Relaxed crystal structures

AuTl2As (Cmcm), relaxed in r2SCAN+rVV10:
{"group": "Cmcm", "cell": {"a": 10.67, "b": 6.418, "c": 6.032}, "sites": [["Tl", "8g", 0.1771, 0.313, 0.25], ["Au", "4a", 0, 0, 0], ["As", "4c", 0, 0.6913, 0.25]]}

AuTlAs (Cmce), relaxed in r2SCAN+rVV10:
{"group": "Cmce", "cell": {"a": 5.735, "b": 11.554, "c": 8.954}, "sites": [["Tl", "8f", 0, 0.1293, 0.6277], ["Au", "8e", 0.25, 0.1095, 0.25], ["As", "8f", 0, 0.1054, 0.019]]}

AgAs (P212121), relaxed in r2SCAN+rVV10:
{"group": "P2_12_12_1", "cell": {"a": 4.827, "b": 5.901, "c": 11.613}, "sites": [["Ag", "4a", 0.1589, 0.1231, 0.355], ["Ag", "4a", 0.1284, 0.4336, 0.7989], ["As", "4a", -0.0058, 0.4955, 0.4708], ["As", "4a", 0.2332, 0.3165, 0.1196]]}

AuAs (P212121), relaxed in r2SCAN+rVV10:
{"group": "P2_12_12_1", "cell": {"a": 4.929, "b": 5.838, "c": 11.435}, "sites": [["Au", "4a", 0.1864, 0.1408, 0.3624], ["Au", "4a", 0.0501, 0.4595, 0.8136], ["As", "4a", 0.0348, 0.5005, 0.4783], ["As", "4a", 0.1712, 0.3228, 0.1285]]}

RbAuAs2 (C2/m), relaxed in r2SCAN+rVV10:
{"group": "C2/m", "cell": {"a": 11.674, "b": 6.756, "c": 6.619, "beta": 121.73}, "sites": [["Rb", "4i", 0.701, 0, 0.4757], ["Au", "4g", 0, 0.2089, 0], ["As", "8j", 0.8592, 0.1912, 0.1729]]}

RbAuAs2 (Cmce), relaxed in r2SCAN+rVV10:
{"group": "Cmce", "cell": {"a": 12.298, "b": 11.843, "c": 6.053}, "sites": [["Rb", "8f", 0, 0.1446, 0.3455], ["Au", "8c", 0.25, 0.25, 0], ["As", "16g", 0.165, 0.0742, 0.8545]]}

CsAuBiAs (Cmc21), relaxed in r2SCAN+rVV10:
{"group": "Cmc2_1", "cell": {"a": 12.884, "b": 12.563, "c": 6.601}, "sites": [["Cs", "4a", 0, 0.9067, 0.3455], ["Cs", "4a", 0, 0.6131, 0.6432], ["Au", "8b", 0.2499, 0.9929, -0.0221], ["As", "8b", 0.1584, 0.8327, 0.8444], ["Bi", "8b", 0.1599, 0.6717, 0.134]]}

CsAuBiAs (C2221), relaxed in r2SCAN+rVV10:
{"group": "C222_1", "cell": {"a": 12.902, "b": 12.749, "c": 6.508}, "sites": [["Cs", "8c", 0.7601, 0.1411, 0.352], ["Au", "8c", -0.0049, 0.2362, 0.9867], ["As", "8c", 0.9219, 0.0674, 0.8608], ["Bi", "8c", 0.0998, 0.4063, 0.1429]]}

KHg2TlAs2 (P21/m), relaxed in r2SCAN+rVV10:
{"group": "P2_1/m", "cell": {"a": 8.372, "b": 4.734, "c": 7.72, "beta": 89.59}, "sites": [["K", "2e", -0.003, 0.25, 0.6757], ["Tl", "2e", 0.5192, 0.25, 0.8299], ["Hg", "2e", 0.1846, 0.25, 0.0798], ["Hg", "2e", 0.6627, 0.25, 0.3997], ["As", "2e", 0.8298, 0.25, 0.1007], ["As", "2e", 0.3202, 0.25, 0.3995]]}

CsHg2TlAs2 (P-3m1), relaxed in r2SCAN+rVV10:
{"group": "P-3m1", "cell": {"a": 4.556, "c": 10.262}, "sites": [["Cs", "1a", 0, 0, 0], ["Hg", "2d", "1/3", "2/3", 0.2852], ["Tl", "1b", 0, 0, 0.5], ["As", "2d", "1/3", "2/3", 0.7316]]}
